Relaxed crystal structures

LaMgSb (P4/nmm), relaxed in r2SCAN:
{"group": "P4/nmm", "origin": 2, "cell": {"a": 4.5, "c": 8.407}, "sites": [["La", "2c", 0.25, 0.25, 0.6489], ["Mg", "2a", 0.75, 0.25, 0], ["Sb", "2c", 0.25, 0.25, 0.2519]]}

SmMgSn (P4/nmm), relaxed in r2SCAN:
{"group": "P4/nmm", "origin": 2, "cell": {"a": 4.463, "c": 7.967}, "sites": [["Sm", "2c", 0.25, 0.25, 0.6493], ["Mg", "2a", 0.75, 0.25, 0], ["Sn", "2c", 0.25, 0.25, 0.2445]]}

BaMgAs (I4/mmm), relaxed in r2SCAN:
{"group": "I4/mmm", "cell": {"a": 4.463, "c": 17.054}, "sites": [["Ba", "4e", 0, 0, 0.332], ["Mg", "4c", 0, 0.5, 0], ["As", "4e", 0, 0, 0.1141]]}

LaMgBi (I4/mmm), relaxed in r2SCAN:
{"group": "I4/mmm", "cell": {"a": 4.633, "c": 16.582}, "sites": [["La", "4e", 0, 0, 0.3342], ["Mg", "4c", 0, 0.5, 0], ["Bi", "4e", 0, 0, 0.1329]]}

SmMgSb (Cmcm), no spin, relaxed in r2SCAN:
{"group": "Cmcm", "cell": {"a": 4.454, "b": 33.697, "c": 4.414}, "sites": [["Sm", "4c", 0, 0.1158, 0.25], ["Sb", "4c", 0, 0.2051, 0.25], ["Sm", "4c", 0, 0.2975, 0.25], ["Sb", "4c", 0, 0.3973, 0.25], ["Mg", "4c", 0, 0.9675, 0.25], ["Mg", "4c", 0, 0.534, 0.25]]}

CaMgSb (I4/mmm), relaxed in r2SCAN:
{"group": "I4/mmm", "cell": {"a": 4.456, "c": 16.106}, "sites": [["Ca", "4e", 0, 0, 0.332], ["Mg", "4c", 0, 0.5, 0], ["Sb", "4e", 0, 0, 0.1316]]}

Ca2MgSb2 (Cmc21), no spin, relaxed in r2SCAN:
{"group": "Cmc2_1", "cell": {"a": 4.633, "b": 17.331, "c": 7.496}, "sites": [["Ca", "4a", 0, 0.3008, 0.58], ["Ca", "4a", 0, 0.4731, 0.2528], ["Mg", "4a", 0, 0.098, 0.417], ["Sb", "4a", 0, 0.0647, 0.038], ["Sb", "4a", 0, 0.3234, 0.0159]]}
